Relaxed point defects in U2Ni2Sn (P4/mbm)

Each is one defect in a periodic cell, named by the atoms that it adds and removes. Nearby atoms may have rearranged, and its site needn't be the most stable one. Unless it was free, the lattice is the bulk crystal's, which may come from another functional.

One interstitial H atom (HNi8Sn4U8, net moment 0.1 μB), relaxed in r2SCAN with the lattice free:
21
Lattice="0.0004 0.0005 7.2866 0.0116 7.3907 -18.217 -7.3689 -0.014 -18.2162" pbc="T T T"
U -6.067 4.986 -25.498
Ni -4.563 6.464 -23.685
U -6.044 5.018 -21.855
Ni -6.411 2.798 -20.028
Ni -4.562 6.464 -20.025
U -2.383 6.119 -18.212
Ni -6.411 2.798 -16.395
Sn -3.667 3.654 -16.426
Sn -0.014 7.389 -16.348
U -4.924 1.271 -14.568
U -2.417 6.018 -14.568
Ni -0.868 4.63 -12.761
Sn -0.013 7.389 -12.79
Sn -3.667 3.654 -12.71
U -5.055 1.261 -10.925
Ni -0.868 4.63 -9.089
U -1.292 2.364 -7.282
Ni -2.757 0.932 -5.393
H -2.773 0.898 -3.638
U -1.17 2.493 -3.638
Ni -2.757 0.933 -1.884
